Relaxed structures from a DFT study of SiBr3CH3 adsorbed on Si-terminated tetragonal MoSi2(112)

They can include metastable forms and reference structures, such as a clean host or a free molecule. Learned potentials proposed many of the starting structures, and made any amorphous part.

A slab (Br3CH3Mo24Si61), relaxed in rev-vdW-DF2 with the first 48 atoms held:
92
Lattice="12.8556 0 0 -3.222 9.6417 0 0 0 27.5" pbc="T T F"
Si 3.178 3.18 6
Si 9.606 3.18 6
Si -0.039 6.394 6
Si 6.389 6.394 6
Si 3.172 9.608 6
Si 9.6 9.608 6
Si 5.609 2.397 6.673
Si 12.036 2.397 6.673
Si 2.392 5.611 6.673
Si 8.82 5.611 6.673
Si -0.825 8.825 6.673
Si 5.603 8.825 6.673
Mo 1.581 1.583 7.321
Mo 8.009 1.583 7.321
Mo 4.793 4.797 7.321
Mo 11.22 4.797 7.321
Mo 1.576 8.011 7.321
Mo 8.004 8.011 7.321
Si 3.982 0.769 7.968
Si 10.41 0.769 7.968
Si 0.765 3.983 7.968
Si 7.193 3.983 7.968
Si 3.977 7.197 7.968
Si 10.404 7.197 7.968
Si 3.196 3.199 8.641
Si 9.624 3.199 8.641
Si -0.02 6.413 8.641
Si 6.407 6.413 8.641
Si 3.191 9.627 8.641
Si 9.619 9.627 8.641
Mo 5.597 2.385 9.289
Mo 12.024 2.385 9.289
Mo 2.38 5.599 9.289
Mo 8.808 5.599 9.289
Mo -0.836 8.813 9.289
Mo 5.591 8.813 9.289
Si 1.57 1.571 9.937
Si 7.997 1.571 9.937
Si 4.781 4.785 9.937
Si 11.209 4.785 9.937
Si 1.564 7.999 9.937
Si 7.992 7.999 9.937
Si 4 0.787 10.609
Si 10.428 0.787 10.609
Si 0.784 4.001 10.609
Si 7.212 4.001 10.609
Si 3.995 7.215 10.609
Si 10.423 7.215 10.609
Mo 3.188 3.189 11.263
Mo 9.617 3.188 11.263
Mo -0.026 6.403 11.268
Mo 6.399 6.403 11.263
Mo 3.183 9.616 11.262
Mo 9.61 9.618 11.264
Si 5.61 2.405 11.849
Si 8.814 5.62 11.84
Si -0.828 8.838 11.829
Si 12.037 2.401 11.856
Si 2.394 5.613 11.853
Si 5.603 8.83 11.853
Si 1.592 1.572 12.734
Si 8.018 1.567 12.73
Si 4.802 4.784 12.732
Si 11.233 4.782 12.722
Si 1.595 7.998 12.718
Si 8.012 7.998 12.732
Mo 4.026 0.808 13.166
Mo 10.453 0.807 13.17
Mo 0.808 4.021 13.171
Mo 7.235 4.02 13.17
Mo -2.409 7.237 13.158
Mo 4.017 7.236 13.169
Si 3.222 3.149 13.862
Si 9.651 3.138 13.861
Si -0.001 6.35 13.87
Si 6.432 6.363 13.863
Si 3.216 9.577 13.861
Si 9.647 9.575 13.861
Si -0.599 2.295 14.341
Si 5.823 2.299 14.326
Si 2.605 5.516 14.334
Si 9.068 5.49 14.294
Si -0.585 8.704 14.283
Si 5.815 8.729 14.335
H 8.933 7.74 16.423
Br -1.517 5.239 17.257
C 8.933 7.623 17.518
Br -0.767 8.768 17.459
H 8.221 6.832 17.795
H 8.622 8.569 17.986
Si -2.221 7.177 18.102
Br -2.15 7.055 20.319

A slab (Br3CH3Mo24Si61), relaxed in rev-vdW-DF2 with the first 48 atoms held:
92
Lattice="12.8556 0 0 -3.222 9.6417 0 0 0 27.5" pbc="T T F"
Si 3.178 3.18 6
Si 9.606 3.18 6
Si -0.039 6.394 6
Si 6.389 6.394 6
Si 3.172 9.608 6
Si 9.6 9.608 6
Si 5.609 2.397 6.673
Si 12.036 2.397 6.673
Si 2.392 5.611 6.673
Si 8.82 5.611 6.673
Si -0.825 8.825 6.673
Si 5.603 8.825 6.673
Mo 1.581 1.583 7.321
Mo 8.009 1.583 7.321
Mo 4.793 4.797 7.321
Mo 11.22 4.797 7.321
Mo 1.576 8.011 7.321
Mo 8.004 8.011 7.321
Si 3.982 0.769 7.968
Si 10.41 0.769 7.968
Si 0.765 3.983 7.968
Si 7.193 3.983 7.968
Si 3.977 7.197 7.968
Si 10.404 7.197 7.968
Si 3.196 3.199 8.641
Si 9.624 3.199 8.641
Si -0.02 6.413 8.641
Si 6.407 6.413 8.641
Si 3.191 9.627 8.641
Si 9.619 9.627 8.641
Mo 5.597 2.385 9.289
Mo 12.024 2.385 9.289
Mo 2.38 5.599 9.289
Mo 8.808 5.599 9.289
Mo -0.836 8.813 9.289
Mo 5.591 8.813 9.289
Si 1.57 1.571 9.937
Si 7.997 1.571 9.937
Si 4.781 4.785 9.937
Si 11.209 4.785 9.937
Si 1.564 7.999 9.937
Si 7.992 7.999 9.937
Si 4 0.787 10.609
Si 10.428 0.787 10.609
Si 0.784 4.001 10.609
Si 7.212 4.001 10.609
Si 3.995 7.215 10.609
Si 10.423 7.215 10.609
Mo 3.188 3.189 11.262
Mo 9.616 3.19 11.261
Mo -0.028 6.403 11.262
Mo 6.402 6.403 11.266
Mo 3.182 9.618 11.264
Mo 9.612 9.616 11.262
Si 12.038 2.405 11.849
Si 5.6 8.835 11.836
Si 5.609 2.403 11.851
Si 2.39 5.617 11.852
Si 8.821 5.615 11.855
Si -0.824 8.831 11.853
Si 1.592 1.572 12.731
Si 8.019 1.573 12.735
Si 4.801 4.784 12.727
Si 11.231 4.787 12.73
Si 1.585 7.999 12.731
Si 8.02 7.998 12.724
Mo 4.024 0.808 13.169
Mo 10.454 0.809 13.157
Mo 0.808 4.022 13.17
Mo 7.237 4.022 13.17
Mo -2.41 7.236 13.17
Mo 4.017 7.234 13.161
Si 3.221 3.153 13.859
Si 9.653 3.152 13.858
Si 0.006 6.368 13.859
Si 6.426 6.359 13.866
Si 3.219 9.576 13.865
Si 9.642 9.583 13.859
Si -0.62 2.31 14.327
Si 5.818 2.303 14.329
Si 2.607 5.52 14.332
Si 9.028 5.52 14.338
Si -0.617 8.735 14.335
Si 5.828 8.724 14.293
Br 8.497 2.077 17.214
Br 11.596 0.199 17.577
Br 5.188 8.124 17.565
Si 9.469 0.343 18.215
C 9.36 0.514 20.06
H 8.307 0.574 20.366
H 9.881 1.428 20.377
H 6.607 9.288 20.543

A slab (Br3CH3Mo24Si61), relaxed in rev-vdW-DF2 with the first 48 atoms held:
92
Lattice="12.8556 0 0 -3.222 9.6417 0 0 0 27.5" pbc="T T F"
Si 3.178 3.18 6
Si 9.606 3.18 6
Si -0.039 6.394 6
Si 6.389 6.394 6
Si 3.172 9.608 6
Si 9.6 9.608 6
Si 5.609 2.397 6.673
Si 12.036 2.397 6.673
Si 2.392 5.611 6.673
Si 8.82 5.611 6.673
Si -0.825 8.825 6.673
Si 5.603 8.825 6.673
Mo 1.581 1.583 7.321
Mo 8.009 1.583 7.321
Mo 4.793 4.797 7.321
Mo 11.22 4.797 7.321
Mo 1.576 8.011 7.321
Mo 8.004 8.011 7.321
Si 3.982 0.769 7.968
Si 10.41 0.769 7.968
Si 0.765 3.983 7.968
Si 7.193 3.983 7.968
Si 3.977 7.197 7.968
Si 10.404 7.197 7.968
Si 3.196 3.199 8.641
Si 9.624 3.199 8.641
Si -0.02 6.413 8.641
Si 6.407 6.413 8.641
Si 3.191 9.627 8.641
Si 9.619 9.627 8.641
Mo 5.597 2.385 9.289
Mo 12.024 2.385 9.289
Mo 2.38 5.599 9.289
Mo 8.808 5.599 9.289
Mo -0.836 8.813 9.289
Mo 5.591 8.813 9.289
Si 1.57 1.571 9.937
Si 7.997 1.571 9.937
Si 4.781 4.785 9.937
Si 11.209 4.785 9.937
Si 1.564 7.999 9.937
Si 7.992 7.999 9.937
Si 4 0.787 10.609
Si 10.428 0.787 10.609
Si 0.784 4.001 10.609
Si 7.212 4.001 10.609
Si 3.995 7.215 10.609
Si 10.423 7.215 10.609
Mo 3.189 3.188 11.263
Mo 9.616 3.189 11.263
Mo -0.029 6.403 11.263
Mo 6.402 6.403 11.268
Mo 3.182 9.618 11.264
Mo 9.611 9.616 11.262
Si 12.038 2.405 11.849
Si 2.386 5.62 11.84
Si 5.6 8.838 11.829
Si 5.609 2.401 11.856
Si 8.821 5.613 11.853
Si -0.824 8.83 11.853
Si 1.591 1.567 12.73
Si 8.019 1.572 12.734
Si 4.806 4.782 12.722
Si 11.23 4.784 12.732
Si 1.584 7.998 12.732
Si 8.023 7.998 12.718
Mo 4.025 0.807 13.17
Mo 10.454 0.808 13.166
Mo 0.807 4.02 13.17
Mo 7.236 4.021 13.171
Mo -2.41 7.236 13.169
Mo 4.019 7.237 13.158
Si 3.223 3.138 13.861
Si 9.65 3.149 13.862
Si 0.004 6.363 13.863
Si 6.427 6.35 13.87
Si 3.219 9.576 13.861
Si 9.644 9.577 13.861
Si -0.605 2.299 14.326
Si 5.829 2.295 14.341
Si 2.64 5.491 14.294
Si 9.033 5.516 14.334
Si -0.613 8.729 14.335
Si 5.843 8.704 14.282
H 2.513 7.755 16.412
Br 4.896 5.239 17.259
C 2.509 7.643 17.508
Br 5.673 8.762 17.455
H 1.789 6.861 17.787
H 2.207 8.595 17.969
Si 4.205 7.184 18.098
Br 4.27 7.067 20.315

A slab (Br3CH3Mo24Si61), relaxed in rev-vdW-DF2 with the first 48 atoms held:
92
Lattice="12.8556 0 0 -3.222 9.6417 0 0 0 27.5" pbc="T T F"
Si 3.178 3.18 6
Si 9.606 3.18 6
Si -0.039 6.394 6
Si 6.389 6.394 6
Si 3.172 9.608 6
Si 9.6 9.608 6
Si 5.609 2.397 6.673
Si 12.036 2.397 6.673
Si 2.392 5.611 6.673
Si 8.82 5.611 6.673
Si -0.825 8.825 6.673
Si 5.603 8.825 6.673
Mo 1.581 1.583 7.321
Mo 8.009 1.583 7.321
Mo 4.793 4.797 7.321
Mo 11.22 4.797 7.321
Mo 1.576 8.011 7.321
Mo 8.004 8.011 7.321
Si 3.982 0.769 7.968
Si 10.41 0.769 7.968
Si 0.765 3.983 7.968
Si 7.193 3.983 7.968
Si 3.977 7.197 7.968
Si 10.404 7.197 7.968
Si 3.196 3.199 8.641
Si 9.624 3.199 8.641
Si -0.02 6.413 8.641
Si 6.407 6.413 8.641
Si 3.191 9.627 8.641
Si 9.619 9.627 8.641
Mo 5.597 2.385 9.289
Mo 12.024 2.385 9.289
Mo 2.38 5.599 9.289
Mo 8.808 5.599 9.289
Mo -0.836 8.813 9.289
Mo 5.591 8.813 9.289
Si 1.57 1.571 9.937
Si 7.997 1.571 9.937
Si 4.781 4.785 9.937
Si 11.209 4.785 9.937
Si 1.564 7.999 9.937
Si 7.992 7.999 9.937
Si 4 0.787 10.609
Si 10.428 0.787 10.609
Si 0.784 4.001 10.609
Si 7.212 4.001 10.609
Si 3.995 7.215 10.609
Si 10.423 7.215 10.609
Mo 3.19 3.189 11.268
Mo 9.616 3.189 11.262
Mo -0.028 6.404 11.264
Mo 6.399 6.402 11.261
Mo 3.183 9.617 11.262
Mo 9.611 9.617 11.262
Si 2.388 5.623 11.835
Si 5.61 2.401 11.852
Si 12.034 2.403 11.851
Si 8.82 5.617 11.852
Si -0.825 8.831 11.853
Si 5.604 8.833 11.852
Si 1.59 1.569 12.726
Si 8.022 1.571 12.731
Si 4.811 4.784 12.721
Si 11.229 4.784 12.731
Si 1.585 8 12.731
Si 8.015 7.998 12.728
Mo 4.025 0.808 13.171
Mo 10.454 0.808 13.17
Mo 0.806 4.02 13.161
Mo 7.236 4.023 13.168
Mo -2.409 7.236 13.169
Mo 4.021 7.238 13.164
Si 3.215 3.14 13.868
Si 9.651 3.152 13.86
Si 0.006 6.357 13.865
Si 6.431 6.361 13.859
Si 3.219 9.579 13.856
Si 9.646 9.577 13.86
Si -0.593 2.3 14.328
Si 5.826 2.3 14.332
Si 2.63 5.494 14.291
Si 9.032 5.517 14.333
Si -0.604 8.722 14.332
Si 5.835 8.717 14.329
H 3.403 8.011 16.586
Br 5.469 5.211 17.183
Br 1.879 5.03 17.457
C 3.533 7.936 17.677
H 4.438 8.489 17.971
Si 3.696 6.152 18.15
H 2.659 8.375 18.179
Br 3.859 5.913 20.352

A slab (Br3CH3Mo24Si61), relaxed in rev-vdW-DF2 with the first 48 atoms held:
92
Lattice="12.8556 0 0 -3.222 9.6417 0 0 0 27.5" pbc="T T F"
Si 3.178 3.18 6
Si 9.606 3.18 6
Si -0.039 6.394 6
Si 6.389 6.394 6
Si 3.172 9.608 6
Si 9.6 9.608 6
Si 5.609 2.397 6.673
Si 12.036 2.397 6.673
Si 2.392 5.611 6.673
Si 8.82 5.611 6.673
Si -0.825 8.825 6.673
Si 5.603 8.825 6.673
Mo 1.581 1.583 7.321
Mo 8.009 1.583 7.321
Mo 4.793 4.797 7.321
Mo 11.22 4.797 7.321
Mo 1.576 8.011 7.321
Mo 8.004 8.011 7.321
Si 3.982 0.769 7.968
Si 10.41 0.769 7.968
Si 0.765 3.983 7.968
Si 7.193 3.983 7.968
Si 3.977 7.197 7.968
Si 10.404 7.197 7.968
Si 3.196 3.199 8.641
Si 9.624 3.199 8.641
Si -0.02 6.413 8.641
Si 6.407 6.413 8.641
Si 3.191 9.627 8.641
Si 9.619 9.627 8.641
Mo 5.597 2.385 9.289
Mo 12.024 2.385 9.289
Mo 2.38 5.599 9.289
Mo 8.808 5.599 9.289
Mo -0.836 8.813 9.289
Mo 5.591 8.813 9.289
Si 1.57 1.571 9.937
Si 7.997 1.571 9.937
Si 4.781 4.785 9.937
Si 11.209 4.785 9.937
Si 1.564 7.999 9.937
Si 7.992 7.999 9.937
Si 4 0.787 10.609
Si 10.428 0.787 10.609
Si 0.784 4.001 10.609
Si 7.212 4.001 10.609
Si 3.995 7.215 10.609
Si 10.423 7.215 10.609
Mo 3.188 3.188 11.262
Mo 9.616 3.19 11.264
Mo -0.028 6.403 11.263
Mo 6.4 6.402 11.263
Mo 3.182 9.617 11.263
Mo 9.613 9.617 11.268
Si 12.033 2.41 11.829
Si 2.393 5.619 11.849
Si 5.597 8.834 11.84
Si 5.609 2.402 11.853
Si 8.82 5.615 11.856
Si -0.823 8.827 11.853
Si 1.601 1.57 12.718
Si 8.018 1.57 12.732
Si 4.802 4.781 12.729
Si 11.23 4.786 12.734
Si 1.586 7.998 12.732
Si 8.017 7.996 12.722
Mo 4.023 0.808 13.169
Mo 10.452 0.809 13.158
Mo 0.81 4.022 13.166
Mo 7.236 4.021 13.17
Mo -2.409 7.234 13.17
Mo 4.018 7.234 13.17
Si 3.222 3.15 13.861
Si 9.652 3.147 13.861
Si 0.006 6.363 13.862
Si 6.435 6.352 13.861
Si 3.215 9.577 13.863
Si 9.639 9.564 13.87
Si -0.579 2.276 14.283
Si 5.82 2.301 14.335
Si 2.606 5.513 14.326
Si 9.041 5.508 14.341
Si -0.611 8.729 14.334
Si 5.851 8.704 14.295
H 8.955 1.32 16.422
Br 8.12 8.443 17.259
C 8.952 1.201 17.517
Br -0.742 2.326 17.463
H 8.234 0.414 17.791
H 8.646 2.148 17.985
Si 10.649 0.744 18.104
Br 10.716 0.621 20.32
